Relaxed structures from a DFT study of interstitial O near the interface of amorphous HfO2 on amorphous InGaZn4O7

They can include metastable forms and reference structures, such as a clean host or a free molecule. Learned potentials proposed many of the starting structures, and made any amorphous part.

A periodic cell (Ga11Hf40In11O158Zn44), relaxed in r2SCAN:
264
Lattice="11 0 0 0 11 0 0 0 26.5684" pbc="T T T"
O 4.389 8.585 0.128
O 10.95 7.101 0.56
O 2.949 6.443 0.655
In 1.491 2.501 0.844
O 6.765 8.947 0.927
O 9.712 9.48 0.888
Zn 7.342 7.091 1.123
Zn 0.142 10.777 1.054
O 6.174 5.534 1.318
Zn 5.901 1.771 1.446
O 1.869 9.951 1.408
O 1.282 4.458 1.47
Zn 2.864 8.344 1.454
O 5.175 10.955 1.531
In 7.981 10.49 1.601
O 10.866 1.559 2.021
Zn 4.428 6.001 1.979
Zn 3.322 0.032 2.14
Zn 10.169 7.915 2.188
O 7.807 1.428 2.309
O 2.637 1.838 2.467
Zn 5.531 9.112 2.527
O 5.408 3.226 2.587
O 8.911 4.115 2.661
Zn 6.935 4.349 2.691
Ga 9.306 2.35 2.77
O 8.426 7.245 2.78
O 4.219 7.781 2.877
Zn 1.47 5.161 3.214
O 3.45 5.393 3.599
O 0.119 6.503 3.647
O 7.037 9.942 3.584
Zn 0.99 1.821 3.709
In 3.739 3.197 3.74
O 10.261 9.169 3.913
O 3.973 10.566 4.001
In 9.051 5.7 4.113
Zn 5.77 0.21 4.394
O 1.718 3.504 4.428
O 9.96 1.872 4.512
Zn 8.208 8.694 4.467
O 7.105 4.868 4.611
Ga 3.592 7.006 4.632
O 2.186 8.35 4.561
Zn 10.138 10.937 4.72
Ga 0.405 7.949 4.771
O 5.028 2.04 5.027
O 1.264 0.288 5.087
Ga 2.733 10.02 5.173
Zn 6.373 3.345 5.453
O 8.288 7.193 5.656
O 5.052 7.375 5.693
Zn 1.061 4.68 5.9
O 10.06 4.952 5.851
Zn 9.565 3.062 6.105
Zn 6.527 6.135 6.072
O 8.878 10.38 6.091
O 2.398 6.085 6.206
O 5.984 10.828 6.391
Ga 1.181 1.349 6.634
O 0.103 7.94 6.582
O 7.767 2.405 6.718
Zn 4.67 1.307 6.771
O 5.343 4.481 6.826
Zn 5.308 8.953 6.796
Ga 7.669 0.488 6.924
O 0.473 3.001 6.923
O 3.268 9.48 6.895
In 9.473 6.57 7.307
O 2.848 1.116 7.388
Zn 10.19 9.572 7.356
Zn 3.734 5.32 7.474
Zn 2.001 7.671 7.559
O 0.071 0.319 7.695
O 7.636 5.534 7.919
In 6.569 3.665 8.392
O 6.275 8.352 8.383
O 5.206 2.024 8.516
Ga 2.666 10.464 8.487
O 7.672 0.268 8.74
Zn 0.669 3.921 8.706
O 10.715 5.608 8.716
O 9.371 8.415 8.741
O 3.476 6.888 8.756
O 2.616 4.166 8.905
O 1.44 9.113 8.86
Zn 3.306 2.373 9.209
Ga 0.239 0.966 9.423
In 6.736 6.501 9.539
Zn 5.742 0.526 9.586
Zn 4.542 8.314 9.641
O 4.184 10.257 9.635
O 2.039 0.808 9.819
O 10.681 2.642 9.791
In 7.681 9.361 9.805
O 5.361 4.916 9.866
In 10.887 8.995 10.286
Zn 8.269 1.38 10.424
O 7.367 3.139 10.376
Ga 10.271 5.943 10.441
O 10.075 10.965 10.385
In 3.35 5.538 10.456
O 8.424 6.146 10.838
O 6.207 8.036 10.884
O 6.896 0.051 11.094
O 4 2.176 11.088
O 0.444 7.182 11.109
Zn 5.53 3.448 11.351
O 3.704 7.364 11.535
O 8.955 8.95 11.51
In 3.335 0.041 11.561
Zn 8.39 4.29 11.596
Zn 10.745 2.667 11.741
O 10.389 4.58 11.701
O 1.549 9.915 11.953
O 2.241 4.753 12.097
Zn 2.005 8.049 12.104
O 9.073 1.64 12.337
Zn 2.648 2.805 12.327
Zn 9.491 10.686 12.277
Zn 8.331 7.415 12.488
Ga 5.185 7.946 12.529
O 4.752 9.762 12.598
O 4.997 4.86 12.695
Zn 6.481 10.635 12.887
O 0.993 1.893 12.961
Zn 0.51 5.521 13.042
O 5.916 2.663 13.287
O 6.617 7.157 13.425
O 8.186 4.146 13.545
O 3.611 0.855 13.562
Zn 3.406 5.097 13.735
O 1.476 7.15 13.727
Zn 1.111 10.887 13.712
O 9.607 6.677 13.828
Ga 8.42 2.359 13.943
Zn 6.45 5.132 13.859
O 10.231 9.991 13.916
O 6.644 1.512 13.962
O 2.938 3.205 14.333
Zn 10.792 8.136 14.314
O 7.17 9.646 14.362
O 10.898 4.269 14.623
Zn 4.089 10.168 14.572
O 4.512 8.122 14.672
Hf 4.636 2.127 14.821
O 2.183 9.691 14.918
Hf 1.086 2.683 14.974
O 9.433 1.555 15.231
Hf 9.252 5.286 15.299
Hf 2.582 7.689 15.43
Hf 8.798 10.295 15.426
O 3.003 5.717 15.521
Hf 6.532 7.831 15.516
O 1.03 0.841 15.599
O 7.223 5.862 15.556
O 5.015 3.74 16.041
O 4.737 0.575 16.093
O 0.645 7.877 16.14
O 8.503 8.309 16.103
O 8.192 3.732 16.189
O 7.575 0.474 16.549
O 10.291 9.958 16.691
O 1.849 3.264 16.786
Hf 1.351 10.248 16.884
O 5.373 6.545 17.008
O 5.901 9.071 17.025
O 9.779 5.987 17.091
Hf 3.353 4.625 17.201
O 2.931 8.748 17.193
Hf 8.755 2.081 17.251
Hf 6.596 4.702 17.353
Hf 10.156 7.961 17.507
Hf 5.881 0.026 17.696
O 1.964 0.673 18.102
O 10.26 3.494 18.065
Hf 4.492 7.901 18.198
O 10.174 1.006 18.312
O 7.254 2.864 18.333
O 2.987 6.24 18.394
Hf 0.915 2.277 18.517
O 4.904 4.258 18.512
O 7.679 5.784 18.71
O 0.442 9.283 18.667
O 8.782 8.645 18.927
O 7.508 0.274 19.025
O 4.749 9.857 18.999
O 5.112 1.477 19.221
O 2.32 3.805 19.186
Hf 9.57 5.1 19.173
O 0.2 6.696 19.222
Hf 9.357 10.591 19.589
O 5.633 7.395 19.852
Hf 4.199 3.227 20.103
Hf 1.804 5.654 20.113
Hf 7.214 1.987 20.331
Hf 7.665 7.683 20.307
O 8.649 3.62 20.391
O 0.636 1.996 20.52
Hf 1.117 8.831 20.451
O 2.415 10.345 20.62
Hf 4.38 10.975 20.58
O 2.71 7.542 20.7
O 10.931 4.646 20.761
O 8.986 1.115 20.859
O 8.956 6.375 20.943
O 5.901 3.412 21.12
O 10.875 10.357 21.065
O 3.355 1.681 21.198
O 3.534 4.938 21.222
O 8.353 9.503 21.294
O 6.178 0.512 21.452
Hf 10.013 2.738 21.58
Hf 4.694 7.363 21.697
Hf 1.593 0.765 21.883
O 4.722 9.431 21.903
O 10.956 7.946 22.049
O 6.716 7.967 22.174
O 1.386 5.88 22.34
Hf 10.19 5.881 22.49
O 5.743 5.867 22.647
O 7.845 2.524 22.683
Hf 6.612 10.017 22.727
O 1.687 3.138 22.915
Hf 9.914 9.856 22.878
O 10.829 1.128 22.974
Hf 6.528 4.051 22.995
O 1.568 9.69 23.017
O 10.284 3.925 23.225
Hf 2.896 4.582 23.154
O 3.58 7.294 23.386
O 8.267 5.468 23.46
Hf 1.545 7.665 23.462
O 4.605 3.45 23.633
O 8.296 10.873 23.567
O 2.404 0.928 23.801
O 8.85 8.246 23.786
Hf 7.109 7.064 24.114
O 5.725 0.58 24.244
Hf 0.498 2.444 24.52
O 10.953 6.707 24.484
O 6.08 8.883 24.514
Hf 7.746 1.483 24.667
O 2.442 5.651 24.842
O 10.759 9.687 24.786
Hf 4.07 1.847 24.87
Zn 9.118 4.131 24.921
O 7.168 3.555 24.99
Hf 1.838 10.396 25.036
O 9.527 2.078 25.142
O 5.6 6.089 25.258
O 2.128 8.375 25.289
Hf 3.904 7.123 25.481
O 2.383 2.911 25.552
O 10.966 4.098 25.746
Hf 9.849 8.087 25.66
O 3.665 0.005 25.798
O 8.185 6.99 25.922
O 0.818 0.878 26.055
Hf 5.56 10.156 26.082
O 7.286 0.362 26.325
Zn 5.899 4.378 26.288
O 5.093 2.584 26.4
Hf 1.085 5.63 26.407

A periodic cell (Ga11Hf40In11O158Zn44, charge +1, net moment 1 μB), relaxed in r2SCAN:
264
Lattice="11 0 0 0 11 0 0 0 26.5684" pbc="T T T"
O 4.399 8.607 0.13
O 10.953 7.111 0.565
O 2.948 6.474 0.677
In 1.426 2.525 0.847
O 6.756 8.955 0.935
O 9.706 9.478 0.891
Zn 0.114 10.792 1.034
Zn 7.348 7.107 1.127
O 1.886 9.987 1.246
O 6.167 5.559 1.324
Zn 5.934 1.775 1.446
O 1.277 4.481 1.483
Zn 2.861 8.37 1.458
O 5.177 10.985 1.506
In 7.985 10.478 1.624
O 10.831 1.557 2.016
Zn 4.417 6.013 1.992
Zn 3.313 0.059 2.085
Zn 10.156 7.911 2.192
O 7.782 1.426 2.318
O 2.604 1.842 2.451
O 5.366 3.248 2.523
Zn 5.518 9.114 2.524
O 8.884 4.115 2.659
Zn 6.911 4.358 2.689
Ga 9.28 2.353 2.779
O 8.413 7.249 2.785
O 4.2 7.794 2.876
Zn 1.456 5.171 3.229
O 3.444 5.393 3.603
O 0.097 6.5 3.648
O 7.024 9.938 3.582
Zn 0.97 1.824 3.705
In 3.711 3.196 3.717
O 10.254 9.17 3.902
O 3.945 10.568 3.951
In 9.032 5.702 4.114
Zn 5.742 0.203 4.37
O 1.701 3.506 4.425
O 9.947 1.866 4.508
O 2.165 8.348 4.535
Zn 8.2 8.712 4.5
O 7.075 4.872 4.597
Ga 3.572 7.009 4.633
Zn 10.14 10.931 4.721
Ga 0.387 7.946 4.769
O 5.015 2.043 4.989
O 1.256 0.289 5.069
Ga 2.721 10.017 5.144
Zn 6.353 3.345 5.43
O 8.264 7.184 5.659
O 5.033 7.378 5.687
O 10.038 4.947 5.85
Zn 1.039 4.677 5.903
Zn 9.56 3.053 6.098
Zn 6.505 6.144 6.068
O 8.858 10.35 6.063
O 2.379 6.085 6.204
O 5.962 10.818 6.361
Ga 1.174 1.344 6.621
O 0.081 7.93 6.574
Zn 4.666 1.307 6.744
O 7.756 2.39 6.688
O 5.34 4.486 6.819
Zn 5.292 8.945 6.802
Ga 7.651 0.465 6.896
O 0.459 2.992 6.917
O 3.251 9.479 6.865
In 9.455 6.567 7.311
O 2.846 1.119 7.369
Zn 10.171 9.559 7.356
Zn 3.714 5.298 7.461
Zn 1.974 7.64 7.558
O 0.053 0.308 7.664
O 7.623 5.526 7.931
In 6.615 3.643 8.323
O 6.265 8.314 8.374
O 5.233 2.02 8.481
Ga 2.648 10.433 8.462
O 7.66 0.23 8.704
Zn 0.659 3.907 8.706
O 10.709 5.598 8.708
O 9.362 8.395 8.738
O 3.474 6.862 8.761
O 1.426 9.076 8.845
O 2.611 4.149 8.872
Zn 3.271 2.337 9.137
Ga 0.216 0.953 9.397
Zn 5.734 0.49 9.552
In 6.713 6.468 9.564
Zn 4.543 8.292 9.629
O 4.175 10.226 9.597
O 2.007 0.756 9.776
O 10.691 2.629 9.8
In 7.67 9.338 9.806
O 5.353 4.872 9.962
O 7.428 3.107 10.295
In 10.885 8.977 10.29
O 10.05 10.946 10.349
Zn 8.304 1.335 10.373
In 3.322 5.52 10.444
Ga 10.256 5.927 10.431
O 8.411 6.129 10.845
O 6.195 8.035 10.882
O 3.995 2.068 10.97
O 6.898 0.042 11.074
Zn 5.594 3.195 11.079
O 0.44 7.153 11.119
In 3.311 0.02 11.518
O 8.967 8.931 11.499
Zn 8.382 4.265 11.599
O 3.723 7.33 11.575
O 10.378 4.567 11.698
Zn 10.779 2.658 11.76
O 1.536 9.899 11.942
O 2.273 4.696 12.082
Zn 2.017 8.039 12.092
Zn 9.437 10.693 12.245
O 9.067 1.659 12.294
Zn 2.79 2.752 12.393
Zn 8.334 7.414 12.489
Ga 5.187 8.021 12.541
O 4.738 9.823 12.599
Zn 6.414 10.83 12.927
O 1.036 1.907 12.981
O 5.236 3.558 12.969
O 4.93 5.018 13.039
Zn 0.425 5.568 13.03
O 6.618 7.197 13.424
O 3.679 0.995 13.476
O 8.126 4.163 13.542
O 1.487 7.144 13.727
Zn 1.063 10.945 13.689
Zn 3.132 5.189 13.815
O 9.62 6.688 13.839
O 6.556 1.583 13.89
Ga 8.246 2.332 13.858
O 10.22 10.036 13.883
Zn 6.557 5.253 14
Zn 10.776 8.187 14.28
O 7.145 9.678 14.337
O 2.965 3.279 14.408
O 10.932 4.32 14.642
Zn 4.087 10.296 14.562
Hf 4.795 2.218 14.729
O 4.502 8.181 14.656
O 2.198 9.804 14.903
Hf 1.135 2.745 14.988
O 9.312 1.596 15.178
Hf 9.309 5.321 15.369
Hf 2.584 7.793 15.419
Hf 8.753 10.41 15.367
Hf 6.534 7.926 15.5
O 0.959 0.917 15.621
O 2.948 5.82 15.621
O 7.312 5.989 15.642
O 5.109 3.823 16.013
O 4.741 0.673 16.052
O 0.622 8.029 16.102
O 8.495 8.403 16.093
O 8.214 3.83 16.238
O 7.551 0.511 16.583
O 10.231 10.083 16.654
O 1.849 3.32 16.833
Hf 1.301 10.32 16.862
O 5.367 6.56 17.025
O 5.86 9.118 17
O 9.849 6.076 17.141
Hf 8.759 2.121 17.209
Hf 3.381 4.654 17.211
O 2.894 8.769 17.21
Hf 6.601 4.751 17.37
Hf 10.086 8.092 17.438
Hf 5.852 0.072 17.678
O 1.945 0.709 18.106
O 10.27 3.557 18.064
Hf 4.477 7.918 18.196
O 10.142 1.079 18.337
O 7.255 2.861 18.319
O 3.02 6.241 18.444
Hf 0.914 2.317 18.53
O 4.921 4.247 18.526
O 0.334 9.396 18.637
O 7.702 5.83 18.763
O 8.76 8.653 18.931
O 7.483 0.246 19.042
O 4.743 9.87 18.988
O 5.099 1.484 19.228
O 2.34 3.802 19.24
Hf 9.585 5.119 19.208
O 0.316 6.843 19.381
Hf 9.361 10.605 19.576
O 5.635 7.407 19.844
Hf 4.199 3.214 20.113
Hf 1.855 5.668 20.147
Hf 7.215 1.97 20.284
Hf 7.669 7.654 20.293
O 8.654 3.621 20.382
Hf 1.062 8.752 20.367
O 0.643 1.992 20.541
O 2.404 10.291 20.594
Hf 4.365 10.95 20.58
O 2.729 7.568 20.737
O 10.951 4.658 20.758
O 8.975 1.11 20.87
O 8.973 6.374 20.994
O 5.92 3.385 21.128
O 10.884 10.329 21.062
O 3.346 1.651 21.214
O 3.613 4.996 21.224
O 8.363 9.5 21.303
O 6.176 0.511 21.448
Hf 10.013 2.727 21.58
Hf 4.706 7.354 21.681
Hf 1.587 0.696 21.855
O 4.727 9.42 21.914
O 10.976 7.963 22.068
O 6.726 7.959 22.161
O 1.414 5.896 22.352
Hf 10.244 5.887 22.507
O 7.906 2.533 22.735
O 5.8 5.86 22.652
Hf 6.638 10.008 22.689
Hf 9.93 9.822 22.866
O 10.851 1.15 22.971
O 1.796 3.23 22.996
Hf 6.548 4.032 22.971
O 1.593 9.726 23.058
O 10.349 3.922 23.215
Hf 2.995 4.679 23.173
O 3.601 7.223 23.388
Hf 1.581 7.703 23.444
O 8.297 5.404 23.542
O 4.655 3.461 23.643
O 8.316 10.84 23.584
O 2.379 0.957 23.814
O 8.884 8.192 23.761
Hf 7.123 7.064 24.103
O 5.756 0.602 24.243
Hf 0.582 2.456 24.489
O 0.003 6.709 24.492
O 6.108 8.883 24.504
Hf 7.764 1.437 24.667
Hf 4.053 1.838 24.805
O 10.764 9.677 24.793
Zn 9.154 4.088 24.881
O 2.496 5.625 24.902
O 7.156 3.51 25.031
O 9.538 2.137 25.136
Hf 1.842 10.402 25.086
O 5.615 6.097 25.258
O 2.161 8.374 25.277
Hf 3.915 7.131 25.501
O 2.466 2.866 25.629
O 0.031 4.077 25.745
Hf 9.862 8.077 25.659
O 3.699 0.023 25.768
O 8.18 7.013 25.925
O 0.79 0.901 26.038
Hf 5.585 10.155 26.07
O 7.321 0.344 26.331
Zn 5.927 4.436 26.292
O 5.218 2.612 26.357
Hf 1.103 5.647 26.417

A periodic cell (Ga11Hf40In11O158Zn44, charge -1, net moment 1 μB), relaxed in r2SCAN:
264
Lattice="11 0 0 0 11 0 0 0 26.5684" pbc="T T T"
O 4.402 8.594 0.148
O 10.947 7.11 0.563
O 2.946 6.469 0.677
In 1.448 2.522 0.836
O 6.775 8.959 0.925
O 9.712 9.492 0.87
Zn 0.143 10.786 1.048
Zn 7.338 7.098 1.113
O 6.167 5.543 1.315
Zn 5.895 1.781 1.438
O 1.868 9.966 1.42
O 1.271 4.481 1.475
Zn 2.861 8.362 1.456
O 5.163 10.967 1.516
In 7.987 10.506 1.594
O 10.84 1.576 2.017
Zn 4.429 6.026 1.986
Zn 3.316 0.064 2.135
Zn 10.153 7.928 2.179
O 7.797 1.448 2.293
O 2.608 1.86 2.463
Zn 5.528 9.14 2.507
O 5.384 3.239 2.571
O 8.879 4.141 2.679
Zn 6.903 4.368 2.709
Ga 9.285 2.377 2.767
O 8.41 7.27 2.78
O 4.224 7.81 2.889
Zn 1.467 5.205 3.205
O 3.448 5.425 3.605
O 0.103 6.531 3.649
O 7.021 9.977 3.579
Zn 0.97 1.855 3.709
In 3.719 3.219 3.729
O 10.239 9.201 3.896
O 3.953 10.62 4.004
In 9.015 5.737 4.123
Zn 5.756 0.231 4.41
O 1.7 3.544 4.41
O 9.941 1.907 4.506
Zn 8.19 8.742 4.479
O 7.061 4.913 4.625
Ga 3.584 7.049 4.628
O 2.172 8.392 4.551
Zn 10.116 10.971 4.7
Ga 0.39 7.987 4.758
O 5.013 2.081 5.028
O 1.224 0.313 5.091
Ga 2.712 10.064 5.17
Zn 6.352 3.384 5.48
O 8.256 7.236 5.661
O 5.024 7.408 5.723
Zn 1.023 4.727 5.866
O 10.019 4.998 5.859
Zn 9.534 3.099 6.104
Zn 6.504 6.179 6.113
O 8.841 10.421 6.06
O 2.361 6.133 6.187
O 5.967 10.86 6.408
Ga 1.127 1.376 6.642
O 0.077 7.992 6.565
O 7.74 2.447 6.706
Zn 4.638 1.339 6.764
Zn 5.296 8.979 6.841
Ga 7.655 0.535 6.934
O 0.448 3.046 6.878
O 5.304 4.527 6.858
O 3.263 9.515 6.882
In 9.428 6.625 7.323
Zn 10.157 9.625 7.325
O 2.807 1.141 7.354
Zn 3.691 5.389 7.454
Zn 1.977 7.743 7.525
O 10.995 0.379 7.711
O 7.567 5.616 7.957
In 6.495 3.736 8.428
O 6.25 8.376 8.441
O 5.143 2.065 8.5
Ga 2.675 10.516 8.469
Zn 0.662 4.003 8.638
O 7.702 0.325 8.747
O 10.687 5.677 8.711
O 3.447 6.974 8.731
O 9.337 8.472 8.703
O 1.418 9.193 8.811
O 2.608 4.236 8.887
Zn 3.275 2.437 9.228
Ga 0.221 0.989 9.451
Zn 5.756 0.619 9.598
O 4.193 10.304 9.613
O 10.772 2.705 9.728
In 6.745 6.54 9.66
Zn 4.557 8.362 9.688
O 2.042 0.854 9.798
In 7.663 9.427 9.847
O 5.292 5.04 10.062
In 10.871 8.996 10.215
O 7.208 3.185 10.331
In 3.263 5.676 10.413
Zn 8.218 1.436 10.49
Ga 10.305 6.005 10.465
O 10.114 10.98 10.485
O 8.446 6.07 10.88
O 0.581 7.229 11.006
O 6.23 8.142 10.966
O 6.87 0.084 11.095
O 4.009 2.189 11.098
Zn 5.54 3.465 11.401
In 3.357 0.088 11.506
O 3.75 7.485 11.549
O 8.992 8.826 11.451
Zn 10.898 2.778 11.661
Zn 8.505 4.215 11.671
O 10.586 4.701 11.706
O 9.053 2.312 12.008
O 1.626 9.994 11.977
O 2.465 4.785 12.144
Zn 2.023 8.132 12.13
Zn 9.581 10.498 12.315
Zn 2.68 2.799 12.39
Zn 8.275 7.369 12.526
Ga 5.193 8.113 12.629
O 4.784 9.985 12.713
O 0.981 1.955 12.975
Zn 0.716 5.502 13.049
Zn 6.587 10.947 13.042
O 5.099 4.085 13.224
O 6.508 6.99 13.375
O 8.521 0.377 13.611
O 3.611 0.992 13.55
O 8.232 4.172 13.664
O 1.556 7.162 13.724
O 6.499 1.876 13.784
Ga 8.406 2.247 13.8
Zn 3.476 4.99 13.844
Zn 1.114 10.793 13.755
O 9.474 6.656 13.908
O 10.4 9.732 13.935
Zn 6.531 5.09 13.952
Zn 10.813 7.934 14.349
O 2.901 3.072 14.393
O 6.988 9.437 14.368
O 4.491 8.101 14.609
O 0.13 4.535 14.658
Zn 4.18 10.236 14.676
Hf 4.838 2.301 14.761
Hf 0.877 2.656 14.999
O 2.309 9.7 14.966
O 9.732 2.261 15.258
Hf 9.295 5.17 15.302
Hf 8.73 10.167 15.266
O 0.993 0.767 15.543
Hf 2.604 7.678 15.462
Hf 6.489 7.785 15.516
O 3.034 5.691 15.55
O 7.23 5.884 15.633
O 4.87 0.654 15.988
O 5.026 3.77 16.123
O 8.46 8.261 16.114
O 0.674 7.894 16.177
O 7.714 0.536 16.41
O 8.119 3.854 16.377
O 10.223 9.977 16.617
O 1.778 3.243 16.785
Hf 1.292 10.234 16.853
O 5.331 6.561 17.04
O 5.881 9.086 16.998
Hf 8.809 2.132 17.197
Hf 3.325 4.566 17.234
O 9.8 5.998 17.154
O 2.903 8.721 17.246
Hf 6.584 4.762 17.419
Hf 10.064 8.002 17.431
Hf 5.951 0.04 17.643
O 1.954 0.648 18.063
O 10.282 3.512 18.127
Hf 4.477 7.918 18.223
O 10.195 1.019 18.284
O 7.267 2.799 18.356
O 2.966 6.194 18.394
Hf 0.927 2.255 18.52
O 4.889 4.249 18.564
O 0.305 9.359 18.653
O 7.671 5.827 18.807
O 8.758 8.615 18.925
O 4.782 9.885 18.943
O 7.534 0.208 18.96
O 5.118 1.461 19.208
O 2.342 3.758 19.202
Hf 9.579 5.109 19.197
O 0.311 6.811 19.381
Hf 9.408 10.563 19.528
O 5.633 7.402 19.859
Hf 4.215 3.185 20.125
Hf 1.855 5.632 20.128
Hf 7.23 1.952 20.283
Hf 7.671 7.644 20.304
O 8.648 3.625 20.408
Hf 1.07 8.718 20.368
O 0.658 1.957 20.531
Hf 4.373 10.934 20.546
O 2.411 10.262 20.555
O 2.758 7.532 20.674
O 9.007 1.091 20.804
O 10.959 4.632 20.755
O 9.001 6.378 20.969
O 5.926 3.359 21.13
O 10.899 10.303 21.053
O 3.35 1.615 21.203
O 3.585 4.945 21.222
O 8.374 9.484 21.291
O 6.191 0.47 21.407
Hf 10.024 2.708 21.562
Hf 4.701 7.348 21.694
Hf 1.596 0.659 21.846
O 4.719 9.413 21.897
O 10.973 7.955 22.08
O 6.722 7.957 22.175
O 1.418 5.9 22.346
Hf 10.237 5.857 22.49
O 5.773 5.845 22.649
O 7.891 2.492 22.693
Hf 6.608 10.011 22.713
Hf 9.891 9.834 22.838
O 10.846 1.11 22.945
O 1.756 3.223 22.96
Hf 6.576 4.027 22.982
O 1.667 9.696 23.027
O 10.32 3.897 23.211
Hf 2.975 4.642 23.173
O 3.588 7.249 23.389
O 8.299 5.448 23.467
Hf 1.558 7.686 23.468
O 4.65 3.447 23.637
O 8.295 10.849 23.568
O 2.353 0.967 23.803
O 8.851 8.227 23.784
Hf 7.119 7.045 24.102
O 5.739 0.565 24.225
Hf 0.556 2.431 24.478
O 10.976 6.693 24.499
O 6.067 8.859 24.514
Hf 7.776 1.475 24.658
O 10.787 9.652 24.741
Hf 4.072 1.853 24.854
Zn 9.158 4.101 24.911
O 2.478 5.642 24.887
O 7.194 3.544 24.988
Hf 1.846 10.4 25.032
O 9.561 2.062 25.121
O 5.604 6.084 25.261
O 2.15 8.376 25.298
Hf 3.919 7.133 25.495
O 2.414 2.885 25.585
Hf 9.853 8.083 25.647
O 0.007 4.075 25.748
O 3.679 10.995 25.761
O 8.188 6.989 25.922
O 0.82 0.868 26.056
Hf 5.573 10.156 26.063
O 7.294 0.357 26.317
Zn 5.912 4.373 26.275
O 5.116 2.575 26.379
Hf 1.088 5.642 26.404
